Relaxed surfaces of Na2SbRuO6 (R-3)

Miller indices refer to the conventional cell with roughly a = 5.3 Å, c = 31.7 Å. A slab's termination, or an adsorbate's site, needn't be the most stable one. Unless it was free, the lattice is the bulk crystal's, which may come from another functional.

A (0001) slab (4 Na, 12 O, 2 Ru and 2 Sb atoms), relaxed in r2SCAN with the first 8 atoms held:
20
Lattice="5.2804 0 0 -2.6402 4.573 0 0 0 24.408" pbc="T T F"
O 2.031 0.035 10.601
O 4.235 1.742 10.601
O 1.655 2.796 10.601
Na 0 0 11.683
Na 2.64 1.524 12.536
O 0.625 1.477 13.644
O -1.674 3.294 13.644
O 1.049 4.376 13.644
Na 0 0 7.7
O 1.009 1.786 8.489
O -1.597 2.806 8.489
O 0.589 4.553 8.489
Ru 2.64 1.524 9.501
Ru 0 3.049 9.58
Sb 0 3.049 14.708
Sb 0 0 14.835
O -0.616 1.551 15.889
O 1.605 3.264 15.889
O -0.989 4.331 15.889
Na 2.64 1.524 16.764

A (01-18) slab (16 Na, 48 O, 8 Ru and 8 Sb atoms), relaxed in r2SCAN:
80
Lattice="5.2804 0 0 0 16.054 0 0 0 26.1832" pbc="T T F"
O 1.107 6.232 7.486
O 1.02 14.112 7.627
O 2.455 0.538 7.832
O 2.313 8.898 7.902
O 3.645 5.431 8.03
O 3.61 13.428 8.076
Na 2.708 3.36 8.389
Sb 2.636 7.134 8.397
Na 2.657 11.243 8.448
Ru 2.585 14.959 8.427
Na 0.173 1.172 8.774
Na 0.186 9.444 8.808
Sb 0.032 5.758 9.046
Ru 5.248 13.714 9.116
O 0.587 3.819 9.162
O 4.377 7.513 9.292
O 0.572 11.822 9.284
O 4.349 15.379 9.354
O 1.59 14.596 9.943
O 1.616 6.615 9.989
O 3.693 2.476 10.298
O 3.682 10.545 10.416
O 4.64 5.283 10.882
O 4.644 13.221 10.942
O 0.989 1.665 10.992
Sb 0.007 3.433 11.074
O 1.006 9.732 11.1
Ru 5.276 11.425 11.126
Na 0.009 7.742 11.529
Na 5.279 15.648 11.49
Na 2.686 13.948 11.833
Na 2.683 6.008 11.888
Sb 2.653 2.142 11.97
O 1.684 3.909 12.017
Ru 2.64 10.198 12.026
O 1.657 11.9 12.037
O 3.262 0.29 12.312
O 3.253 8.379 12.333
O 4.249 3.088 12.73
O 4.239 11.08 12.736
O 1.039 7.135 13.45
O 1.028 15.127 13.456
O 2.015 1.871 13.874
O 2.025 9.836 13.853
O 3.621 6.315 14.149
Sb 2.624 0.019 14.216
Ru 2.637 8.017 14.16
O 3.592 14.306 14.169
Na 2.594 12.206 14.298
Na 2.592 4.267 14.353
Na 5.278 2.567 14.697
Na 5.269 10.473 14.657
Ru 0.002 6.79 15.06
O 4.272 8.483 15.086
Sb 5.27 14.781 15.111
O 4.288 0.496 15.194
O 0.634 4.994 15.245
O 0.636 12.931 15.303
O 1.596 7.67 15.77
O 1.583 15.738 15.888
O 3.688 3.619 16.243
O 3.661 11.6 16.197
O 0.929 2.837 16.832
O 4.706 6.394 16.902
O 0.9 10.702 16.894
O 4.69 14.395 17.024
Ru 0.03 4.501 17.071
Sb 5.245 12.457 17.14
Na 5.106 0.989 17.411
Na 5.091 8.77 17.379
Na 2.62 6.972 17.739
Ru 2.693 3.257 17.759
Sb 2.641 11.081 17.789
Na 2.569 14.854 17.798
O 1.668 4.788 18.11
O 1.632 12.783 18.156
O 2.964 9.317 18.284
O 2.822 1.624 18.354
O 4.258 4.104 18.56
O 4.17 11.983 18.7

A (0 1 -1 11) slab (20 Na, 60 O, 10 Ru and 10 Sb atoms), relaxed in r2SCAN with the first 40 atoms held:
100
Lattice="5.2804 0 0 2.6402 19.7528 0 0 0 28.133" pbc="T T F"
O 2.015 1.149 11.939
Sb 5.28 19.025 11.898
O 1.046 6.415 12.245
O 4.235 10.487 12.194
O 3.265 15.752 12.5
Sb 2.64 17.63 12.541
Na 2.64 3.44 12.823
O 3.626 5.519 12.802
Na 5.28 1.695 12.904
O 6.954 19.36 12.899
Ru 2.64 7.191 13.08
O 2.031 9.038 13.097
O 6.329 14.331 13.385
O 4.231 18.441 13.471
O 0.609 3.982 13.76
Ru 5.28 5.829 13.776
Na 5.28 9.58 14.033
Na 2.64 11.325 13.952
O 3.607 13.413 13.957
O 4.295 7.501 14.054
Sb 2.64 15.143 14.315
O 7.296 17.02 14.356
O 1.594 6.605 14.612
O 3.686 2.533 14.662
O 5.905 11.871 14.918
Sb 5.28 13.748 14.958
O 0.985 1.638 15.219
Na 2.64 19.311 15.24
O 4.314 15.478 15.316
Na 5.28 17.566 15.322
Ru 5.28 3.31 15.498
O 4.671 5.156 15.514
O 3.689 10.45 15.802
O 6.872 14.559 15.888
O 3.249 0.1 16.177
Ru 2.64 1.947 16.193
Na 5.28 7.443 16.369
O 6.247 9.531 16.374
O 1.655 3.619 16.471
Na 2.64 5.698 16.45
O 6.324 14.307 7.613
O 3.628 13.604 7.913
Na 2.684 11.532 8.196
O 2.447 16.754 8.247
Ru 2.595 15.036 8.543
O 3.725 2.501 8.651
O 5.857 11.8 8.914
Ru 5.256 13.671 9.014
O 0.979 1.634 9.104
Na 2.683 19.271 9.144
Na 5.442 17.213 9.243
O 4.915 5.106 9.44
O 4.367 15.288 9.509
Sb 5.252 3.289 9.665
O 3.653 10.281 9.813
O 6.89 14.393 9.969
O 5.866 19.664 10.037
Sb 2.651 1.831 10.145
Na 5.289 7.3 10.405
O 6.277 9.366 10.393
Na 2.812 5.537 10.492
O 1.712 3.548 10.602
Ru 5.265 11.033 10.605
O 4.617 12.853 10.701
O 3.681 18.239 10.962
O 4.227 2.593 11.177
O 3.236 7.826 11.308
Ru 2.633 9.704 11.353
O 6.253 17.306 11.517
O 1.639 11.367 11.606
Na 5.271 15.192 11.613
Na 2.673 13.395 11.703
Sb 5.277 11.24 16.726
O 4.676 13.154 16.806
O 4.244 2.695 17.031
O 3.683 18.372 16.982
O 3.289 7.981 17.347
Sb 2.639 9.857 17.429
O 6.191 17.509 17.468
Na 5.101 15.58 17.616
O 1.656 11.585 17.744
Na 2.605 13.632 17.707
Ru 5.303 19.142 17.915
O 2.056 1.289 17.971
O 1.043 6.484 18.068
O 4.255 10.651 18.315
Ru 2.69 17.792 18.425
O 3.56 5.534 18.624
O 2.832 16.069 18.711
Na 2.448 3.56 18.793
Na 5.258 1.74 18.898
O 6.947 19.27 18.972
Sb 2.618 7.24 19.107
O 2.022 9.133 19.221
O 4.242 18.534 19.336
Sb 5.296 5.772 19.576
O 5.611 3.952 19.806
Na 5.221 9.467 20.01
O 4.284 7.407 20.17
O 1.547 6.539 20.592

A (1 0 -1 10) slab (16 Na, 48 O, 8 Ru and 8 Sb atoms), relaxed in r2SCAN:
80
Lattice="5.2804 0 0 0 18.4764 0 0 0 25.01" pbc="T T F"
O 4.241 14.202 7.411
O 1.686 5.002 7.641
O 1.616 14.985 7.856
O 0.267 2.562 8.009
O 4.306 5.684 7.99
Na 2.621 16.948 8.083
O 3.075 11.577 8.196
Na 0.019 7.659 8.31
Sb 2.685 13.385 8.305
Ru 0.105 4.229 8.452
O 4.717 16.64 8.827
O 2.104 7.328 9.049
Sb 0.003 14.694 9.01
Na 2.478 1.959 9.09
Ru 2.721 5.454 9.137
Na 5.132 11.022 9.143
O 0.99 13.003 9.329
O 3.661 3.835 9.486
O 3.639 13.981 9.923
O 1.704 18.193 9.863
O 1.057 4.664 9.98
O 4.333 8.85 10.012
O 4.251 0.563 10.512
O 1.595 9.698 10.615
Sb 0.033 17.35 10.566
Ru 2.679 8.071 10.719
O 0.701 15.476 10.711
Na 5.182 2.598 10.847
O 3.362 6.262 10.836
Na 2.589 11.687 10.815
Sb 2.673 0.026 11.637
O 1.998 1.922 11.588
O 4.658 11.106 11.621
Ru 0.03 9.256 11.684
O 3.717 16.823 11.69
Na 0.007 5.585 11.839
O 1.081 7.612 11.764
Na 2.609 14.754 11.785
O 1.001 17.695 12.29
O 3.66 8.506 12.364
O 1.619 12.581 12.645
O 4.28 3.393 12.719
Na 2.671 6.333 13.224
O 4.198 13.475 13.246
Na 5.273 15.502 13.17
O 1.563 4.264 13.319
Ru 5.249 11.83 13.326
O 3.283 0.689 13.421
Sb 2.607 2.585 13.372
O 0.621 9.98 13.389
Na 0.099 0.013 14.162
Na 2.692 9.399 14.194
O 1.918 14.825 14.174
O 4.579 5.611 14.299
Ru 2.6 13.016 14.291
Sb 5.248 3.737 14.443
O 3.684 11.389 14.394
O 1.029 2.048 14.496
O 0.947 12.237 14.998
O 4.224 16.423 15.029
O 3.576 2.895 15.146
O 1.641 7.106 15.087
O 1.62 17.252 15.524
O 4.29 8.083 15.682
Na 2.803 0.651 15.918
Na 0.148 10.065 15.866
Ru 2.559 15.633 15.873
Sb 5.277 6.392 16
O 3.176 13.759 15.96
O 0.563 4.447 16.182
Ru 5.176 16.858 16.557
Sb 2.595 7.702 16.706
Na 5.261 13.428 16.7
O 2.205 9.51 16.815
Na 2.659 4.138 16.926
O 5.014 0.049 17
O 0.974 15.403 17.019
O 3.664 6.101 17.154
O 3.595 16.085 17.368
O 1.039 6.884 17.599
